Relaxed structures from a DFT study of the reaction SiH2(g) + CH3* → CH2(SiH3)* (insertion in a surface bond) at a surface C atom at a step's edge on otherwise H-covered 4H-SiC(0001) with bilayer steps

They can include metastable forms and reference structures, such as a clean host or a free molecule. Learned potentials proposed many of the starting structures, and made any amorphous part.

A slab (C81H68Si81), relaxed in r2SCAN+rVV10 with the first 96 atoms held:
230
Lattice="12.2996 0 0 0 21.3035 0 0 0 22.5" pbc="T T F"
H 0 1.775 6
H 3.075 1.775 6
H 6.15 1.775 6
H 9.225 1.775 6
H 1.537 4.438 6
H 4.612 4.438 6
H 7.687 4.438 6
H 10.762 4.438 6
H 0 7.101 6
H 3.075 7.101 6
H 6.15 7.101 6
H 9.225 7.101 6
H 1.537 9.764 6
H 4.612 9.764 6
H 7.687 9.764 6
H 10.762 9.764 6
H 0 12.427 6
H 3.075 12.427 6
H 6.15 12.427 6
H 9.225 12.427 6
H 1.537 15.09 6
H 4.612 15.09 6
H 7.687 15.09 6
H 10.762 15.09 6
H 0 17.753 6
H 3.075 17.753 6
H 6.15 17.753 6
H 9.225 17.753 6
H 1.537 20.416 6
H 4.612 20.416 6
H 7.687 20.416 6
H 10.762 20.416 6
C 0 1.775 7.08
C 3.075 1.775 7.08
C 6.15 1.775 7.08
C 9.225 1.775 7.08
C 1.537 4.438 7.08
C 4.612 4.438 7.08
C 7.687 4.438 7.08
C 10.762 4.438 7.08
C 0 7.101 7.08
C 3.075 7.101 7.08
C 6.15 7.101 7.08
C 9.225 7.101 7.08
C 1.537 9.764 7.08
C 4.612 9.764 7.08
C 7.687 9.764 7.08
C 10.762 9.764 7.08
C 0 12.427 7.08
C 3.075 12.427 7.08
C 6.15 12.427 7.08
C 9.225 12.427 7.08
C 1.537 15.09 7.08
C 4.612 15.09 7.08
C 7.687 15.09 7.08
C 10.762 15.09 7.08
C 0 17.753 7.08
C 3.075 17.753 7.08
C 6.15 17.753 7.08
C 9.225 17.753 7.08
C 1.537 20.416 7.08
C 4.612 20.416 7.08
C 7.687 20.416 7.08
C 10.762 20.416 7.08
Si 0 0 7.707
Si 3.075 0 7.707
Si 6.15 0 7.707
Si 9.225 0 7.707
Si 1.537 2.663 7.707
Si 4.612 2.663 7.707
Si 7.687 2.663 7.707
Si 10.762 2.663 7.707
Si 0 5.326 7.707
Si 3.075 5.326 7.707
Si 6.15 5.326 7.707
Si 9.225 5.326 7.707
Si 1.537 7.989 7.707
Si 4.612 7.989 7.707
Si 7.687 7.989 7.707
Si 10.762 7.989 7.707
Si 0 10.652 7.707
Si 3.075 10.652 7.707
Si 6.15 10.652 7.707
Si 9.225 10.652 7.707
Si 1.537 13.315 7.707
Si 4.612 13.315 7.707
Si 7.687 13.315 7.707
Si 10.762 13.315 7.707
Si 0 15.978 7.707
Si 3.075 15.978 7.707
Si 6.15 15.978 7.707
Si 9.225 15.978 7.707
Si 1.537 18.641 7.707
Si 4.612 18.641 7.707
Si 7.687 18.641 7.707
Si 10.762 18.641 7.707
C 0 0.004 9.545
C 3.075 0.003 9.545
C 6.15 0.004 9.545
C 9.225 0.004 9.545
C 1.537 2.646 9.577
C 4.612 2.645 9.577
C 7.687 2.646 9.577
C 10.762 2.647 9.578
C 0 5.295 9.6
C 3.076 5.293 9.597
C 6.148 5.293 9.597
C 9.224 5.295 9.6
C 1.538 7.967 9.602
C 4.612 7.984 9.622
C 7.686 7.967 9.602
C 10.762 7.967 9.602
C 0.001 10.643 9.61
C 9.223 10.643 9.61
C 3.075 10.652 9.621
C 6.149 10.652 9.621
C 1.528 13.328 9.581
C 4.613 13.322 9.592
C 7.698 13.328 9.579
C 10.763 13.321 9.596
C -0.001 15.997 9.599
C 3.073 15.997 9.615
C 6.152 15.997 9.615
C 9.226 15.997 9.598
C 1.536 18.676 9.644
C 4.612 18.677 9.646
C 7.689 18.676 9.644
C 10.762 18.676 9.648
Si 0 1.754 10.172
Si 3.074 1.753 10.172
Si 6.15 1.753 10.172
Si 9.225 1.754 10.172
Si 1.537 4.397 10.228
Si 4.612 4.395 10.227
Si 7.687 4.397 10.228
Si 10.762 4.398 10.23
Si 0 7.064 10.234
Si 3.076 7.062 10.232
Si 6.148 7.062 10.232
Si 9.224 7.064 10.234
Si 10.762 9.742 10.246
Si 0 12.427 10.204
Si 3.057 12.441 10.197
Si 6.169 12.442 10.195
Si 9.225 12.428 10.204
Si 1.526 15.097 10.219
Si 4.613 15.1 10.151
Si 7.699 15.097 10.218
Si 10.762 15.101 10.214
Si 0 17.773 10.244
Si 9.225 17.773 10.245
Si 1.539 9.742 10.25
Si 7.685 9.742 10.251
Si 4.611 9.769 10.303
Si 3.073 17.786 10.253
Si 6.152 17.786 10.254
Si 1.536 20.495 10.256
Si 4.612 20.496 10.257
Si 7.688 20.495 10.256
Si 10.762 20.495 10.256
H 0.011 12.467 11.696
H 9.213 12.467 11.695
H 3.01 12.551 11.671
H 6.224 12.557 11.669
H 4.608 14.902 11.696
H 1.524 15.08 11.706
H 7.703 15.079 11.706
H 10.762 15.095 11.704
H 0.004 17.737 11.736
H 9.221 17.736 11.736
H 3.063 17.767 11.739
H 6.16 17.764 11.74
C -0.001 1.579 12.047
C 3.074 1.579 12.047
C 6.15 1.579 12.047
C 9.225 1.58 12.047
C 1.535 4.28 12.114
C 4.612 4.278 12.114
C 7.689 4.281 12.114
C 10.762 4.286 12.116
C -0.001 6.983 12.121
C 3.07 6.959 12.111
C 6.153 6.96 12.111
C 9.225 6.984 12.121
C 1.544 9.617 12.124
C 7.679 9.618 12.125
C 10.762 9.629 12.121
C 4.61 9.646 12.213
Si 1.536 0.512 12.346
Si 4.612 0.512 12.347
Si 7.688 0.512 12.347
Si 10.762 0.512 12.346
H 10.762 10.642 12.548
H 1.552 10.626 12.56
H 7.669 10.628 12.56
Si 3.073 3.353 12.718
Si 6.151 3.353 12.718
Si 9.226 3.354 12.718
Si 12.298 3.354 12.718
Si 1.533 6.068 12.731
Si 4.612 6.065 12.728
Si 7.691 6.069 12.731
Si 10.762 6.078 12.734
Si 3.071 8.717 12.753
Si 6.151 8.719 12.753
Si 0 8.76 12.752
Si 9.223 8.761 12.753
H 5.441 11.567 12.993
H 3.705 11.505 13.052
C 4.601 10.895 13.151
H 3.542 16.026 13.322
H 5.746 15.954 13.322
Si 4.61 14.947 13.413
H 1.536 21.191 13.695
H 4.612 21.191 13.696
H 7.688 21.191 13.696
H 10.762 21.191 13.695
H -0.001 3.343 14.208
H 3.074 3.344 14.208
H 6.151 3.344 14.208
H 9.225 3.343 14.208
H 1.536 6.078 14.223
H 4.612 6.083 14.22
H 7.687 6.08 14.223
H 10.762 6.086 14.225
H 3.053 8.702 14.244
H 6.169 8.702 14.244
H 9.227 8.763 14.243
H 12.296 8.763 14.242
H 4.646 10.568 14.194
